Relaxed structures: Cc Cu2SiS3(010) on Pm-3m BaSnO3(110)

2 cells of Cu2SiS3(010) on 3 of BaSnO3(110), with [101] along [1-11]; the film is strained by −0.7% and −2.8% in the plane and +1.3% along its normal. The learned potential PET-MAD placed the film on the substrate, for up to three pairs of terminations. DFT then relaxed up to 6 Å on each side of the interface, with the rest of the substrate held and the rest of the film rigid, and the same atoms of each slab alone.

The interface (21 Ba, 32 Cu, 63 O, 48 S, 16 Si and 21 Sn atoms), relaxed in r2SCAN+rVV10:
201
Lattice="4.1233 5.8312 0 -8.2465 5.8312 0 0 0 56" pbc="T T F"
O -6.184 4.471 6.763
O -2.061 4.47 6.763
O 2.063 4.471 6.763
Ba -4.122 5.684 7.772
Ba 0.001 5.684 7.772
Ba -4.122 11.515 7.772
O 0.001 2.621 7.915
O -4.122 8.452 7.915
O 0.001 8.452 7.915
Sn -2.06 2.974 8.012
Sn 2.063 2.974 8.012
Sn -2.06 8.805 8.012
O -6.185 7.136 9.211
O -2.061 7.136 9.211
O 2.062 7.136 9.211
O -2.065 4.23 9.584
O 2.058 4.23 9.584
O -2.065 10.061 9.584
O -0.001 0.017 10.842
Sn -6.185 5.826 10.847
O -4.124 5.848 10.842
Sn -2.062 5.826 10.847
O -0.001 5.848 10.842
Sn 2.061 5.826 10.847
Ba -0.002 2.889 10.893
Ba -4.126 8.72 10.893
Ba -0.003 8.72 10.893
O -2.062 1.458 12.316
O -6.185 4.373 12.316
O -2.062 4.373 12.316
O 2.062 4.373 12.316
O -6.185 7.289 12.316
O -2.062 7.289 12.316
Ba 0 0 13.773
O -4.123 2.916 13.773
Sn -2.062 2.916 13.773
O 0 2.916 13.773
Sn 2.062 2.916 13.773
Ba -4.123 5.831 13.773
Ba 0 5.831 13.773
O -4.123 8.747 13.773
Sn -2.062 8.747 13.773
O -2.062 1.458 15.231
O -6.185 4.373 15.231
O -2.062 4.373 15.231
O 2.062 4.373 15.231
O -6.185 7.289 15.231
O -2.062 7.289 15.231
O 0 0 16.689
Ba -4.123 2.916 16.689
Ba 0 2.916 16.689
Sn -6.185 5.831 16.689
O -4.123 5.831 16.689
Sn -2.062 5.831 16.689
O 0 5.831 16.689
Sn 2.062 5.831 16.689
Ba -4.123 8.747 16.689
O -2.062 1.458 18.147
O -6.185 4.373 18.147
O -2.062 4.373 18.147
O 2.062 4.373 18.147
O -6.185 7.289 18.147
O -2.062 7.289 18.147
Ba 0 0 19.605
O -4.123 2.916 19.605
Sn -2.062 2.916 19.605
O 0 2.916 19.605
Sn 2.062 2.916 19.605
Ba -4.123 5.831 19.605
Ba 0 5.831 19.605
O -4.123 8.747 19.605
Sn -2.062 8.747 19.605
O -2.062 1.458 21.062
O -6.185 4.373 21.062
O -2.062 4.373 21.062
O 2.062 4.373 21.062
O -6.185 7.289 21.062
O -2.062 7.289 21.062
O 0.02 0.07 22.456
Ba -0.045 2.916 22.509
Sn -6.192 5.823 22.504
O -4.132 5.762 22.531
Sn 2.079 5.842 22.493
Ba -4.108 8.728 22.462
Ba -4.098 2.901 22.565
Sn -2.07 5.81 22.552
O -0.013 5.808 22.558
O 2.244 4.385 23.932
O 2.064 7.254 23.934
O -2.267 10.216 23.958
O -2.057 4.427 24.131
O -6.084 7.18 24.071
O -2.14 7.239 24.058
O 0.155 2.861 25.195
Sn -6.135 8.807 25.326
O -0.196 8.819 25.308
Ba -0.012 0.126 25.374
Ba -4.113 5.739 25.442
Ba 0.055 6.026 25.372
Sn -2.169 8.815 25.421
O -4.17 8.501 25.542
Sn -1.974 2.936 25.66
O 2.214 4.551 26.715
O -6.464 4.592 26.814
O -1.086 4.565 27.132
S -1.901 7.716 27.992
S 0.272 1.939 28.182
S 1.821 4.851 28.304
Si -1.847 9.882 28.285
Si -0.247 4.009 28.365
S -3.942 4.593 28.375
Cu 2.463 6.878 28.804
Cu -3.627 6.719 28.95
Cu -5.176 9.918 30.01
S -2.984 10.508 29.958
Cu -7.251 6.931 30.132
Cu -1.126 6.954 30.059
S -0.874 4.722 30.221
S -5.089 7.644 30.346
Cu -3.043 4.093 30.373
S 1.078 7.65 30.373
Cu -2.106 9.902 31.964
S 0.054 1.755 32.072
Cu 0.073 3.985 32.108
S 2.166 4.828 32.117
Si -4.014 7.09 32.06
Si 2.162 7.05 32.067
S -2.004 7.645 32.052
S -4.103 4.874 32.194
S -5.097 7.769 33.853
S 1.088 7.769 33.853
Si -2.984 4.147 33.963
S -0.979 4.707 33.956
Cu -7.227 6.957 33.999
Cu -1.042 6.957 33.999
Si -5.046 9.978 33.963
S -3.041 10.538 33.956
S -4.031 4.708 35.681
S 2.154 4.708 35.681
Cu -4.128 6.954 35.746
Cu 2.057 6.954 35.746
S 0.092 1.792 35.945
Cu -0.004 4.037 35.881
S -1.969 7.623 35.945
Cu -2.066 9.869 35.881
Cu -3.104 4.042 37.627
Cu -5.166 9.873 37.627
Si -7.107 7.062 37.664
Si -0.922 7.062 37.664
S -5.103 7.623 37.671
S 1.082 7.623 37.671
S -0.973 4.854 37.773
S -3.035 10.685 37.773
S 0.057 1.938 39.457
S -2.004 7.769 39.457
Si 0.108 4.147 39.566
S -4.072 4.707 39.56
S 2.113 4.707 39.56
Cu -4.134 6.957 39.602
Cu 2.05 6.957 39.602
Si -1.953 9.978 39.566
S -0.938 4.708 41.285
Cu -7.22 6.954 41.349
Cu -1.035 6.954 41.349
S -3 10.539 41.285
Cu -3.097 4.037 41.485
S -5.062 7.623 41.549
S 1.123 7.623 41.549
Cu -5.158 9.869 41.485
Cu -0.012 4.042 43.231
Cu -2.073 9.873 43.231
S 0.051 1.792 43.275
Si -4.015 7.062 43.268
Si 2.17 7.062 43.268
S -2.01 7.623 43.275
S -4.066 4.854 43.377
S 2.119 4.854 43.377
S -5.087 7.769 45.075
S 1.098 7.769 45.075
Si -2.995 4.149 45.18
S -0.983 4.707 45.16
Cu -7.236 6.974 45.221
Cu -1.051 6.974 45.221
Si -5.057 9.98 45.18
S -3.044 10.538 45.16
S -4.052 4.732 46.876
S 2.133 4.732 46.876
Cu -4.183 7.013 47.093
Cu 2.001 7.013 47.093
S 0.107 1.856 47.161
Cu -0.101 4.225 47.234
S -1.955 7.687 47.161
Cu -2.163 10.056 47.234
Cu -2.668 3.768 48.298
Si -6.775 6.642 48.347
Si -0.59 6.642 48.347
Cu -4.73 9.599 48.298
S -5.099 7.573 49.107
S 1.086 7.573 49.107
S -0.967 4.826 49.248
S -3.028 10.657 49.248

The strained slab of Cc Cu2SiS3(010) alone (32 Cu, 48 S and 16 Si atoms), relaxed in r2SCAN+rVV10:
96
Lattice="4.1233 5.8312 0 -8.2465 5.8312 0 0 0 34.56" pbc="T T F"
S 0.071 1.887 6.646
S -1.988 7.718 6.646
S -4.047 4.638 6.774
S 2.137 4.636 6.777
Si 0.459 3.708 7.56
Cu -3.699 6.665 7.571
Cu 2.485 6.664 7.57
Si -1.601 9.54 7.559
Cu -7.286 7.149 8.647
Cu -1.101 7.147 8.649
S -0.917 4.786 8.72
S -2.977 10.618 8.719
Cu -3.118 4.077 8.784
Cu -5.176 9.909 8.786
S -5.061 7.636 9.024
S 1.123 7.635 9.024
S 0.069 1.792 10.733
Cu -0.003 4.055 10.661
Si -4.005 7.065 10.732
Si 2.18 7.065 10.732
S -1.993 7.623 10.733
Cu -2.065 9.886 10.661
S 2.146 4.85 10.816
S -4.039 4.85 10.816
S -5.081 7.769 12.518
S 1.104 7.769 12.518
Si -2.968 4.147 12.627
S -0.963 4.707 12.62
Si -5.03 9.978 12.627
S -3.025 10.538 12.62
Cu -7.211 6.957 12.663
Cu -1.026 6.957 12.663
S -4.015 4.708 14.346
S 2.17 4.708 14.346
Cu -4.112 6.954 14.41
Cu 2.073 6.954 14.41
Cu 0.012 4.037 14.546
Cu -2.05 9.869 14.546
S 0.108 1.792 14.61
S -1.953 7.623 14.61
Cu -3.088 4.042 16.292
Si -7.091 7.062 16.328
Si -0.906 7.062 16.328
S -5.087 7.623 16.336
S 1.098 7.623 16.336
Cu -5.15 9.873 16.292
S -0.957 4.854 16.438
S -3.019 10.685 16.438
S 0.073 1.938 18.121
S -1.988 7.769 18.121
Si 0.124 4.147 18.231
S -4.056 4.707 18.224
S 2.129 4.707 18.224
Si -1.937 9.978 18.231
Cu -4.119 6.957 18.267
Cu 2.066 6.957 18.267
S -0.922 4.708 19.95
S -2.984 10.54 19.95
Cu -7.204 6.954 20.014
Cu -1.019 6.954 20.014
Cu -3.081 4.037 20.149
Cu -5.142 9.869 20.149
S -5.046 7.623 20.213
S 1.139 7.623 20.213
S 0.067 1.792 21.939
Cu 0.004 4.042 21.895
Si -3.999 7.062 21.932
Si 2.186 7.062 21.932
S -1.994 7.623 21.939
Cu -2.057 9.873 21.895
S -4.05 4.854 22.042
S 2.135 4.854 22.042
S -5.071 7.769 23.739
S 1.114 7.769 23.739
Si -2.979 4.149 23.845
S -0.967 4.707 23.825
Si -5.041 9.98 23.845
S -3.029 10.538 23.825
Cu -7.22 6.974 23.885
Cu -1.035 6.974 23.885
S -4.036 4.732 25.54
S 2.148 4.732 25.54
S 0.123 1.856 25.825
Cu -4.168 7.013 25.757
Cu 2.017 7.013 25.757
S -1.939 7.687 25.825
Cu -0.085 4.225 25.898
Cu -2.147 10.056 25.898
Cu -2.652 3.768 26.962
Si -6.759 6.642 27.011
Si -0.574 6.642 27.011
Cu -4.714 9.599 26.962
S -5.083 7.573 27.771
S 1.101 7.573 27.771
S -0.951 4.826 27.912
S -3.012 10.657 27.912
